Relaxed structures: Pm-3m NiAl(110) on Pnma Ni3B(010)

8 cells of NiAl(110) on 4 of Ni3B(010), with [1-1-2] along [101]; the film is strained by +0.3% and −4.0% in the plane and +1.5% along its normal. The learned potential PET-MAD placed the film on the substrate, for up to three pairs of terminations. DFT then relaxed up to 6 Å on each side of the interface, with the rest of the substrate held and the rest of the film rigid, and the same atoms of each slab alone.

The interface (48 Al, 32 B and 144 Ni atoms), relaxed in r2SCAN+rVV10:
224
Lattice="4.3277 5.1392 0 -8.6554 10.2784 0 0 0 38.4" pbc="T T F"
Ni -1.607 2.408 7.34
Ni -0.561 4.976 7.337
Ni 3.766 4.976 7.337
Ni -5.935 7.547 7.34
Ni -1.607 7.547 7.34
Ni -4.889 10.116 7.337
Ni -0.561 10.116 7.337
Ni -5.935 12.686 7.34
B 0.165 3.189 7.484
B -2.333 5.758 7.486
B 1.995 5.758 7.486
B -4.162 8.328 7.484
B 0.165 8.328 7.484
B -6.66 10.897 7.486
B -2.333 10.897 7.486
B -4.162 13.467 7.484
Ni 0.641 1.612 8.434
Ni -2.811 4.181 8.434
Ni 1.517 4.181 8.434
Ni -3.686 6.751 8.434
Ni 0.641 6.751 8.434
Ni -7.138 9.32 8.434
Ni -2.811 9.32 8.434
Ni -3.686 11.891 8.434
Ni -0.658 3.49 9.372
Ni -1.511 6.056 9.372
Ni 2.816 6.056 9.372
Ni -4.986 8.63 9.372
Ni -0.658 8.63 9.372
Ni -5.839 11.196 9.372
Ni -1.511 11.196 9.372
Ni -4.986 13.769 9.372
B -0.256 1.964 10.585
Ni 1.59 2.716 10.555
B -1.913 4.532 10.589
B 2.414 4.532 10.589
Ni -3.756 5.287 10.556
Ni 0.572 5.287 10.556
B -4.584 7.103 10.585
B -0.256 7.103 10.585
Ni -2.738 7.855 10.555
Ni 1.59 7.855 10.555
B -6.241 9.671 10.589
B -1.913 9.671 10.589
Ni -8.084 10.426 10.556
Ni -3.756 10.426 10.556
B -4.584 12.242 10.585
Ni -2.738 12.994 10.555
Ni -0.669 3.496 11.799
Ni -1.494 6.066 11.799
Ni 2.833 6.066 11.799
Ni -4.997 8.635 11.799
Ni -0.669 8.635 11.799
Ni -5.822 11.205 11.799
Ni -1.494 11.205 11.799
Ni -4.997 13.775 11.799
Ni 0.669 1.643 12.606
Ni -2.833 4.213 12.606
Ni 1.494 4.213 12.606
Ni -3.658 6.782 12.606
Ni 0.669 6.782 12.606
Ni -7.161 9.352 12.606
Ni -2.833 9.352 12.606
Ni -3.658 11.921 12.606
Ni -1.599 2.431 13.838
B 0.266 3.174 13.838
Ni -0.565 5.001 13.838
Ni 3.763 5.001 13.838
B -2.43 5.744 13.838
B 1.898 5.744 13.838
Ni -5.927 7.57 13.838
Ni -1.599 7.57 13.838
B -4.061 8.313 13.838
B 0.266 8.313 13.838
Ni -4.893 10.14 13.838
Ni -0.565 10.14 13.838
B -6.758 10.883 13.838
B -2.43 10.883 13.838
Ni -5.927 12.71 13.838
B -4.061 13.453 13.838
Ni 0.654 1.635 15.042
Ni -3.698 6.757 15.025
Ni -7.141 9.371 15.011
Ni -2.805 9.359 15.036
Ni -3.651 11.927 15.049
Ni -2.813 4.187 15.052
Ni 1.498 4.205 15.057
Ni 0.643 6.777 15.064
Ni -0.652 3.473 15.921
Ni 2.821 6.04 15.885
Ni -1.496 6.055 15.926
Ni -4.998 8.617 15.902
Ni -5.813 11.219 15.895
Ni -4.98 13.776 15.879
Ni -0.661 8.637 16.009
Ni -1.524 11.197 16.019
Ni -2.816 7.893 16.943
Ni 1.675 2.654 17.01
Ni -3.691 5.327 16.974
Ni -8.089 10.424 17.004
Ni -3.799 10.426 16.973
Ni -2.758 13.177 16.953
B -0.269 1.95 17.124
B -1.912 4.437 17.11
Ni 0.575 5.229 17.095
Ni 1.59 7.769 17.06
B -4.544 12.268 17.125
B 2.481 4.498 17.154
B -4.637 7.057 17.212
B -0.313 7.058 17.213
B -6.091 9.807 17.203
B -1.925 9.658 17.259
Ni 2.829 6.026 18.394
Ni -5.132 8.509 18.425
Ni -0.841 3.356 18.518
Ni -1.439 5.786 18.455
Ni -4.892 13.735 18.451
Ni -1.177 8.264 18.648
Ni -0.992 10.746 18.705
Ni -5.377 11.228 18.668
Ni 0.796 1.61 18.914
Ni 1.486 3.985 18.943
Ni -3.21 4.132 18.923
Ni -3.393 6.922 18.945
Ni -2.983 12.048 18.89
Ni 0.633 6.771 19.039
Ni -7.128 9.592 18.968
Ni -3.133 9.593 18.997
Al 3.715 5.379 20.523
Al -5.559 7.363 20.576
Al -1.707 4.322 20.705
Al 0.899 5.073 20.816
Ni -1.094 6.564 20.825
Ni 2.062 7.194 20.803
Al -2.891 8.129 20.85
Al -0.126 8.689 20.799
Ni -4.905 9.6 20.806
Al -6.694 11.191 20.83
Al -4.07 11.807 20.837
Ni 0.178 2.726 20.887
Ni -3.687 5.765 20.949
Ni -5.891 13.461 20.85
Ni -2.036 10.355 20.967
Ni -3.194 13.97 21.036
Ni -3.101 3.922 22.848
Ni -0.407 4.589 22.822
Ni 2.312 5.224 22.777
Al 0.411 6.836 22.81
Ni -4.276 7.734 22.814
Ni -1.509 8.399 22.848
Ni -8.055 10.949 22.83
Al -1.204 2.33 22.891
Al 1.458 2.954 22.893
Al -2.321 6.168 22.883
Al -6.144 9.323 22.898
Al -3.459 9.974 22.868
Al -0.703 10.631 22.916
Ni -5.361 11.578 22.872
Ni -2.611 12.208 22.857
Al -4.546 13.829 22.914
Ni 0.108 2.629 24.933
Al -1.776 4.24 24.911
Al 0.927 4.886 24.889
Al 3.608 5.512 24.909
Ni -3.679 5.835 24.926
Ni -0.965 6.483 24.893
Ni 1.725 7.14 24.898
Al -5.585 7.427 24.919
Al -2.882 8.077 24.901
Al -0.162 8.725 24.91
Ni -7.487 9.026 24.93
Ni -4.784 9.679 24.915
Ni -2.075 10.32 24.905
Al -6.683 11.278 24.914
Al -3.966 11.918 24.915
Ni -5.858 13.527 24.94
Al -1.254 2.295 26.959
Al 1.451 2.937 26.959
Ni -3.146 3.901 26.968
Ni -0.441 4.543 26.968
Ni 2.263 5.186 26.968
Al -2.335 6.149 26.959
Al 0.369 6.792 26.959
Ni -4.228 7.755 26.968
Ni -1.523 8.398 26.968
Al -6.122 9.361 26.959
Al -3.417 10.004 26.959
Al -0.713 10.646 26.959
Ni -8.015 10.967 26.968
Ni -5.31 11.61 26.968
Ni -2.605 12.252 26.968
Al -4.499 13.858 26.959
Ni 0.099 2.615 28.967
Al -1.794 4.222 29.014
Al 0.91 4.864 29.014
Al 3.615 5.506 29.014
Ni -3.688 5.827 28.967
Ni -0.983 6.47 28.967
Ni 1.722 7.112 28.967
Al -5.581 7.434 29.014
Al -2.876 8.076 29.014
Al -0.172 8.718 29.014
Ni -7.475 9.039 28.967
Ni -4.77 9.682 28.967
Ni -2.065 10.324 28.967
Al -6.663 11.288 29.014
Al -3.958 11.93 29.014
Ni -5.852 13.536 28.967
Ni -3.146 3.903 30.965
Ni -0.441 4.545 30.965
Ni 2.264 5.188 30.965
Ni -4.228 7.757 30.965
Ni -1.523 8.4 30.965
Ni -8.015 10.969 30.965
Ni -5.31 11.612 30.965
Ni -2.605 12.254 30.965
Al -1.253 2.298 31.124
Al 1.452 2.94 31.124
Al -2.335 6.152 31.124
Al 0.37 6.795 31.124
Al -6.121 9.364 31.124
Al -3.417 10.007 31.124
Al -0.712 10.649 31.124
Al -4.498 13.861 31.124

The strained slab of Pm-3m NiAl(110) alone (48 Al and 48 Ni atoms), relaxed in r2SCAN+rVV10:
96
Lattice="4.3277 5.1392 0 -8.6554 10.2784 0 0 0 24" pbc="T T F"
Al -1.793 4.234 6.76
Al 0.912 4.877 6.76
Al 3.616 5.519 6.76
Al -5.58 7.446 6.76
Al -2.875 8.089 6.76
Al -0.17 8.731 6.76
Al -6.662 11.301 6.76
Al -3.957 11.943 6.76
Ni 0.1 2.628 6.988
Ni -3.686 5.84 6.988
Ni -0.982 6.483 6.988
Ni 1.723 7.125 6.988
Ni -7.473 9.052 6.988
Ni -4.768 9.695 6.988
Ni -2.063 10.337 6.988
Ni -5.85 13.549 6.988
Al -1.252 2.307 8.924
Al 1.453 2.949 8.924
Ni -3.145 3.913 8.927
Ni -0.441 4.556 8.927
Ni 2.264 5.198 8.927
Al -2.334 6.161 8.924
Al 0.371 6.804 8.924
Ni -4.228 7.768 8.927
Ni -1.523 8.41 8.927
Al -6.121 9.373 8.924
Al -3.416 10.016 8.924
Al -0.711 10.658 8.924
Ni -8.014 10.979 8.927
Ni -5.309 11.622 8.927
Ni -2.605 12.264 8.927
Al -4.498 13.87 8.924
Ni 0.1 2.629 10.963
Al -1.793 4.235 10.973
Al 0.912 4.877 10.973
Al 3.616 5.519 10.973
Ni -3.687 5.841 10.963
Ni -0.982 6.483 10.963
Ni 1.723 7.125 10.963
Al -5.58 7.447 10.973
Al -2.875 8.089 10.973
Al -0.17 8.731 10.973
Ni -7.473 9.053 10.963
Ni -4.769 9.695 10.963
Ni -2.064 10.338 10.963
Al -6.662 11.301 10.973
Al -3.957 11.944 10.973
Ni -5.85 13.55 10.963
Al -1.253 2.308 13.015
Al 1.452 2.95 13.015
Ni -3.145 3.914 13.024
Ni -0.441 4.556 13.024
Ni 2.264 5.199 13.024
Al -2.335 6.162 13.015
Al 0.37 6.805 13.015
Ni -4.227 7.768 13.024
Ni -1.522 8.411 13.024
Al -6.121 9.374 13.015
Al -3.417 10.017 13.015
Al -0.712 10.659 13.015
Ni -8.014 10.98 13.024
Ni -5.309 11.623 13.024
Ni -2.604 12.265 13.024
Al -4.498 13.871 13.015
Ni 0.1 2.628 15.023
Ni -3.687 5.84 15.023
Ni -0.982 6.483 15.023
Ni 1.723 7.125 15.023
Ni -7.474 9.052 15.023
Ni -4.769 9.695 15.023
Ni -2.064 10.337 15.023
Ni -5.851 13.549 15.023
Al -1.794 4.234 15.07
Al 0.911 4.877 15.07
Al 3.616 5.519 15.07
Al -5.58 7.446 15.07
Al -2.876 8.089 15.07
Al -0.171 8.731 15.07
Al -6.662 11.301 15.07
Al -3.958 11.943 15.07
Ni -3.145 3.916 17.021
Ni -0.44 4.558 17.021
Ni 2.264 5.2 17.021
Ni -4.227 7.77 17.021
Ni -1.522 8.412 17.021
Ni -8.014 10.982 17.021
Ni -5.309 11.624 17.021
Ni -2.604 12.267 17.021
Al -1.252 2.311 17.18
Al 1.453 2.953 17.18
Al -2.334 6.165 17.18
Al 0.371 6.808 17.18
Al -6.12 9.377 17.18
Al -3.416 10.02 17.18
Al -0.711 10.662 17.18
Al -4.498 13.874 17.18

The interface (48 Al, 32 B and 144 Ni atoms), relaxed in r2SCAN+rVV10:
224
Lattice="4.3277 5.1392 0 -8.6554 10.2784 0 0 0 38.4" pbc="T T F"
Ni 0.685 1.649 7.109
Ni -2.857 4.216 7.109
Ni 1.47 4.216 7.109
Ni -3.643 6.788 7.109
Ni 0.685 6.788 7.109
Ni -7.185 9.356 7.109
Ni -2.857 9.356 7.109
Ni -3.643 11.928 7.109
Ni -1.563 2.423 8.193
Ni -0.606 4.995 8.194
Ni 3.721 4.995 8.194
Ni -5.891 7.562 8.193
Ni -1.563 7.562 8.193
Ni -4.934 10.135 8.194
Ni -0.606 10.135 8.194
Ni -5.891 12.701 8.193
B 0.273 3.183 8.268
B -2.444 5.75 8.266
B 1.883 5.75 8.266
B -4.055 8.322 8.268
B 0.273 8.322 8.268
B -6.772 10.89 8.266
B -2.444 10.89 8.266
B -4.055 13.461 8.268
Ni 0.659 1.638 9.495
Ni -2.827 4.205 9.495
Ni 1.5 4.205 9.495
Ni -3.668 6.777 9.495
Ni 0.659 6.777 9.495
Ni -7.155 9.344 9.495
Ni -2.827 9.344 9.495
Ni -3.668 11.916 9.495
Ni -0.668 3.501 10.261
Ni -1.5 6.069 10.261
Ni 2.828 6.069 10.261
Ni -4.996 8.64 10.261
Ni -0.668 8.64 10.261
Ni -5.828 11.208 10.261
Ni -1.5 11.208 10.261
Ni -4.996 13.779 10.261
B -0.263 1.967 11.489
Ni 1.6 2.713 11.504
B -1.904 4.537 11.491
B 2.424 4.537 11.491
Ni -3.766 5.284 11.504
Ni 0.562 5.284 11.504
B -4.591 7.106 11.489
B -0.263 7.106 11.489
Ni -2.727 7.853 11.504
Ni 1.6 7.853 11.504
B -6.232 9.676 11.491
B -1.904 9.676 11.491
Ni -8.094 10.423 11.504
Ni -3.766 10.423 11.504
B -4.591 12.245 11.489
Ni -2.727 12.992 11.504
Ni -0.669 3.496 12.718
Ni -1.494 6.066 12.718
Ni 2.833 6.066 12.718
Ni -4.997 8.635 12.718
Ni -0.669 8.635 12.718
Ni -5.822 11.205 12.718
Ni -1.494 11.205 12.718
Ni -4.997 13.775 12.718
Ni 0.669 1.643 13.525
Ni -2.833 4.213 13.525
Ni 1.494 4.213 13.525
Ni -3.658 6.782 13.525
Ni 0.669 6.782 13.525
Ni -7.161 9.352 13.525
Ni -2.833 9.352 13.525
Ni -3.658 11.921 13.525
B 1.907 5.762 14.744
Ni -5.925 7.561 14.731
Ni -1.588 7.565 14.739
Ni -4.888 10.127 14.736
Ni -0.549 10.131 14.736
B -6.757 10.892 14.744
B -2.42 10.869 14.741
Ni -5.938 12.726 14.732
B -4.066 13.461 14.738
Ni -1.591 2.449 14.757
B 0.285 3.188 14.764
Ni -0.552 5.014 14.755
Ni 3.766 5.024 14.752
B -2.426 5.738 14.757
B -4.062 8.291 14.756
B 0.286 8.31 14.764
Ni 0.677 1.672 15.993
Ni -2.844 4.243 16.03
Ni 1.508 4.265 15.995
Ni -3.634 6.76 16.009
Ni 0.725 6.812 16.021
Ni -2.851 9.332 15.975
Ni -7.157 9.363 15.974
Ni -3.632 11.93 15.962
Ni -5.826 11.221 16.719
Ni -1.474 11.171 16.747
Ni -4.976 13.79 16.739
Ni -0.663 3.522 16.788
Ni -1.456 6.098 16.779
Ni 2.883 6.127 16.831
Ni -5.016 8.582 16.765
Ni -0.677 8.64 16.766
B -4.516 12.196 17.838
B -1.944 4.561 17.939
B -1.992 9.609 17.879
B -6.175 9.689 17.932
Ni 1.607 2.779 18.043
B 2.576 4.555 17.998
B -4.707 7.088 18.031
B -0.231 7.139 17.976
Ni -3.826 10.335 18.007
Ni -2.736 13.003 18.036
B -0.21 1.994 18.059
Ni 0.755 5.378 18.117
Ni -2.831 7.806 18.129
Ni -8.013 10.417 18.091
Ni -3.758 5.332 18.228
Ni 1.589 7.899 18.237
Ni -1.734 11.11 19.128
Ni -5.788 11.283 19.107
Ni -4.883 13.665 19.138
Ni -0.565 3.644 19.151
Ni -1.386 6.029 19.161
Ni -5.112 8.617 19.244
Ni -0.742 8.668 19.169
Ni 2.937 6.047 19.277
Ni 0.766 1.645 20.218
Al 1.545 3.923 20.304
Al -3.694 10.896 20.52
Ni -3.202 4.688 20.78
Al -2.446 7.126 20.89
Al 0.284 7.493 20.877
Ni -2.758 13.088 20.948
Al -1.333 2.9 21.109
Al -5.043 6.482 21.062
Al -6.247 10.178 21.087
Al -4.569 14.932 21.085
Ni -0.499 5.207 21.181
Ni -1.709 9.42 21.16
Ni -5.439 12.532 21.168
Ni 1.988 5.933 21.411
Ni -4.236 8.708 21.363
Al -1.953 5.072 23.033
Ni -1.094 7.338 23.017
Al -0.251 9.595 23.018
Ni -2.191 11.201 23.041
Al -6.866 12.149 22.979
Ni 2.659 4.09 23.083
Ni -3.761 6.721 23.091
Ni 1.567 7.949 23.067
Al -5.716 8.299 23.125
Ni -4.877 10.575 23.083
Al -4.06 12.796 23.052
Al -0.837 1.202 23.178
Ni -0.056 3.465 23.151
Al -2.931 8.964 23.216
Ni -7.583 9.876 23.159
Al 0.709 5.698 23.25
Ni 0.533 1.551 25.117
Al -1.394 3.146 25.15
Ni -3.271 4.765 25.09
Al -5.154 6.372 25.123
Al -2.444 7.013 25.144
Al 0.237 7.656 25.142
Al -3.531 10.873 25.146
Ni -5.436 12.466 25.082
Ni -2.731 13.107 25.131
Al 1.332 3.782 25.16
Ni -0.6 5.39 25.2
Ni 2.133 6.031 25.2
Ni -4.348 8.624 25.177
Ni -1.614 9.274 25.176
Al -6.233 10.227 25.154
Al -4.628 14.706 25.159
Al -0.835 1.225 27.196
Ni -0.023 3.474 27.205
Ni 2.682 4.116 27.205
Al -1.917 5.08 27.196
Al 0.788 5.722 27.196
Ni -3.81 6.686 27.205
Ni -1.105 7.328 27.205
Ni 1.6 7.97 27.205
Al -5.704 8.292 27.196
Al -2.999 8.934 27.196
Al -0.294 9.576 27.196
Ni -7.596 9.898 27.205
Ni -4.892 10.54 27.205
Ni -2.187 11.182 27.205
Al -6.786 12.146 27.196
Al -4.081 12.789 27.196
Ni 0.517 1.546 29.203
Ni -3.269 4.758 29.203
Ni -0.565 5.4 29.203
Ni 2.14 6.042 29.203
Ni -4.351 8.612 29.203
Ni -1.647 9.254 29.203
Ni -5.433 12.466 29.203
Ni -2.728 13.109 29.203
Al -1.376 3.152 29.25
Al 1.329 3.794 29.25
Al -5.163 6.364 29.25
Al -2.458 7.006 29.25
Al 0.247 7.649 29.25
Al -6.245 10.218 29.25
Al -3.54 10.861 29.25
Al -4.622 14.715 29.25
Ni -0.023 3.475 31.202
Ni 2.682 4.118 31.202
Ni -3.81 6.688 31.202
Ni -1.105 7.33 31.202
Ni 1.6 7.972 31.202
Ni -7.596 9.899 31.202
Ni -4.891 10.542 31.202
Ni -2.187 11.184 31.202
Al -0.834 1.228 31.36
Al -1.916 5.083 31.36
Al 0.789 5.725 31.36
Al -5.703 8.295 31.36
Al -2.998 8.937 31.36
Al -0.293 9.579 31.36
Al -6.785 12.149 31.36
Al -4.08 12.791 31.36

The interface (48 Al, 32 B and 144 Ni atoms), relaxed in r2SCAN+rVV10:
224
Lattice="4.3277 5.1392 0 -8.6554 10.2784 0 0 0 38.4" pbc="T T F"
Ni -0.72 3.484 7.325
Ni -1.444 6.051 7.324
Ni 2.884 6.051 7.324
Ni -5.048 8.623 7.325
Ni -0.72 8.623 7.325
Ni -5.771 11.191 7.324
Ni -1.444 11.191 7.324
Ni -5.048 13.762 7.325
Ni 0.711 1.646 7.903
Ni -2.874 4.216 7.906
Ni 1.454 4.216 7.906
Ni -3.617 6.785 7.903
Ni 0.711 6.785 7.903
Ni -7.201 9.355 7.906
Ni -2.874 9.355 7.906
Ni -3.617 11.924 7.903
Ni -1.621 2.427 9.211
B 0.274 3.156 9.156
Ni -0.541 4.996 9.21
Ni 3.786 4.996 9.21
B -2.44 5.727 9.157
B 1.888 5.727 9.157
Ni -5.949 7.566 9.211
Ni -1.621 7.566 9.211
B -4.053 8.296 9.156
B 0.274 8.296 9.156
Ni -4.869 10.135 9.21
Ni -0.541 10.135 9.21
B -6.768 10.867 9.157
B -2.44 10.867 9.157
Ni -5.949 12.705 9.211
B -4.053 13.435 9.156
Ni 0.661 1.637 10.409
Ni -2.826 4.207 10.409
Ni 1.501 4.207 10.409
Ni -3.667 6.777 10.409
Ni 0.661 6.777 10.409
Ni -7.154 9.346 10.409
Ni -2.826 9.346 10.409
Ni -3.667 11.916 10.409
Ni -0.663 3.499 11.211
Ni -1.501 6.068 11.21
Ni 2.826 6.068 11.21
Ni -4.991 8.638 11.211
Ni -0.663 8.638 11.211
Ni -5.829 11.207 11.21
Ni -1.501 11.207 11.21
Ni -4.991 13.777 11.211
B -0.266 1.965 12.434
Ni 1.599 2.708 12.434
B -1.898 4.535 12.434
B 2.43 4.535 12.434
Ni -3.763 5.278 12.434
Ni 0.565 5.278 12.434
B -4.594 7.104 12.434
B -0.266 7.104 12.434
Ni -2.729 7.847 12.434
Ni 1.599 7.847 12.434
B -6.225 9.674 12.434
B -1.898 9.674 12.434
Ni -8.091 10.417 12.434
Ni -3.763 10.417 12.434
B -4.594 12.243 12.434
Ni -2.729 12.986 12.434
Ni -0.669 3.496 13.665
Ni -1.494 6.066 13.665
Ni 2.833 6.066 13.665
Ni -4.997 8.635 13.665
Ni -0.669 8.635 13.665
Ni -5.822 11.205 13.665
Ni -1.494 11.205 13.665
Ni -4.997 13.775 13.665
Ni -2.809 4.2 14.425
Ni -3.651 6.819 14.441
Ni 0.678 6.755 14.446
Ni -2.841 9.386 14.43
Ni 0.668 1.632 14.485
Ni 1.507 4.17 14.479
Ni -7.185 9.359 14.508
Ni -3.657 11.931 14.5
B -2.452 5.767 15.646
B 0.303 8.296 15.638
B -4.109 8.389 15.62
Ni -0.486 10.156 15.619
Ni -1.618 2.373 15.708
B 0.242 3.144 15.695
Ni -0.564 4.982 15.677
B 1.875 5.683 15.704
Ni -1.573 7.571 15.653
B -6.805 10.885 15.719
B -2.369 10.92 15.667
Ni 3.737 4.931 15.795
Ni -5.961 7.645 15.778
Ni -4.954 10.188 15.757
Ni -5.882 12.666 15.826
B -4.011 13.425 15.776
Ni -2.806 4.222 16.834
Ni -2.776 9.348 16.807
Ni 1.493 4.121 16.936
Ni 0.633 6.741 16.884
Ni -3.649 6.944 16.872
Ni 0.622 1.602 16.953
Ni -7.174 9.426 17.043
Ni -3.696 11.868 16.985
Ni -0.593 8.652 17.63
Ni -1.365 11.116 17.595
Ni -0.732 3.494 17.686
Ni -1.55 6.063 17.676
Ni 2.704 5.946 17.838
Ni -4.871 8.874 17.883
Ni -5.018 13.687 18.113
Ni -5.807 11.268 18.246
Ni -3.718 5.365 18.797
B -0.36 7.089 18.792
B -4.495 7.177 18.809
Ni -2.356 12.786 18.823
B -1.875 4.578 18.884
Ni 0.435 5.255 18.924
Ni 1.492 7.908 18.877
Ni -2.521 7.974 18.894
Ni -3.271 10.333 18.944
B -0.654 2.039 18.954
Ni 1.257 2.765 18.968
B -6.478 9.584 18.976
B -1.355 9.764 19.026
Ni -8.258 10.538 19.026
B -4.189 12.084 19.039
B 2.352 4.488 19.248
Ni -1.187 3.443 20.431
Ni -0.452 8.04 20.525
Al -4.784 8.759 20.504
Ni -1.077 11.419 20.516
Al 1.825 6.448 20.72
Al -5.778 12.759 20.661
Ni -6.508 10.467 20.835
Al -3.201 13.474 20.829
Al -3.358 4.696 20.912
Al -0.886 5.747 20.873
Al 0.301 1.719 20.96
Ni 1.111 4.147 21.014
Ni 3.54 4.71 21.031
Ni -2.972 7.039 20.981
Al -2.286 9.409 20.977
Ni -4.005 11.197 20.974
Ni -6.069 8.537 22.807
Ni -0.66 9.76 22.785
Ni -4.439 13.019 22.85
Ni -1.224 1.472 22.877
Ni 1.547 2.12 22.91
Al -0.402 3.707 22.861
Ni -2.281 5.309 22.934
Ni 0.47 5.93 22.912
Al -4.246 6.882 22.891
Al -1.496 7.544 22.864
Al 1.211 8.163 22.891
Ni -3.486 9.149 22.922
Al -7.939 10.141 22.931
Al -5.286 10.78 22.938
Al -2.543 11.408 22.857
Al 2.342 4.353 23.018
Al 0.145 1.776 24.938
Ni -1.745 3.383 24.889
Al -3.659 4.967 24.933
Al -0.933 5.621 24.947
Ni -2.847 7.223 24.942
Ni -0.139 7.857 24.927
Al -2.022 9.463 24.911
Ni -3.9 11.076 24.93
Ni -1.22 11.706 24.922
Al -3.088 13.325 24.919
Ni 0.957 4.01 24.958
Ni 3.693 4.652 24.983
Al 1.778 6.27 24.966
Al -4.748 8.826 24.956
Ni -6.623 10.45 24.98
Al -5.785 12.686 24.961
Ni -1.207 1.443 26.998
Ni 1.498 2.085 26.998
Al -0.396 3.691 26.989
Al 2.308 4.333 26.989
Ni -2.289 5.297 26.998
Ni 0.416 5.939 26.998
Al -4.183 6.903 26.989
Al -1.478 7.545 26.989
Al 1.226 8.188 26.989
Ni -6.076 8.509 26.998
Ni -3.371 9.151 26.998
Ni -0.666 9.794 26.998
Al -7.97 10.115 26.989
Al -5.265 10.757 26.989
Al -2.56 11.4 26.989
Ni -4.453 13.006 26.998
Al 0.144 1.763 29.043
Ni -1.749 3.369 28.996
Ni 0.956 4.011 28.996
Ni 3.661 4.654 28.996
Al -3.642 4.975 29.043
Al -0.937 5.618 29.043
Al 1.767 6.26 29.043
Ni -5.536 6.581 28.996
Ni -2.831 7.223 28.996
Ni -0.126 7.866 28.996
Al -4.724 8.83 29.043
Al -2.019 9.472 29.043
Ni -6.617 10.435 28.996
Ni -3.913 11.078 28.996
Al -5.806 12.684 29.043
Al -3.101 13.326 29.043
Ni -1.207 1.444 30.995
Ni 1.498 2.087 30.995
Ni -2.289 5.299 30.995
Ni 0.416 5.941 30.995
Ni -6.076 8.511 30.995
Ni -3.371 9.153 30.995
Ni -0.666 9.796 30.995
Ni -4.453 13.008 30.995
Al -0.395 3.694 31.153
Al 2.309 4.336 31.153
Al -4.182 6.906 31.153
Al -1.477 7.548 31.153
Al 1.227 8.191 31.153
Al -7.969 10.118 31.153
Al -5.264 10.76 31.153
Al -2.559 11.403 31.153
